Relaxed point defects in HfSbNi6 (Fm-3m)

Each is one defect in a periodic cell, named by the atoms that it adds and removes. Nearby atoms may have rearranged, and its site needn't be the most stable one. Unless it was free, the lattice is the bulk crystal's, which may come from another functional.

One interstitial H atom (HHfNi6Sb), relaxed in r2SCAN with the lattice free:
9
Lattice="3.7137 0 -3.7137 -3.7137 -3.7137 0 0 3.7137 -3.7137" pbc="T T T"
H 1.932 1.929 -5.643
Ni -1.782 -1.784 -3.775
Sb 0.075 0.073 -3.787
Ni -1.782 -3.629 -1.93
Ni -3.627 -1.784 -1.93
Ni 0.063 -1.784 -1.93
Ni -1.782 0.061 -1.93
Hf -3.639 -3.641 -0.073
Ni -1.782 -1.784 -0.085
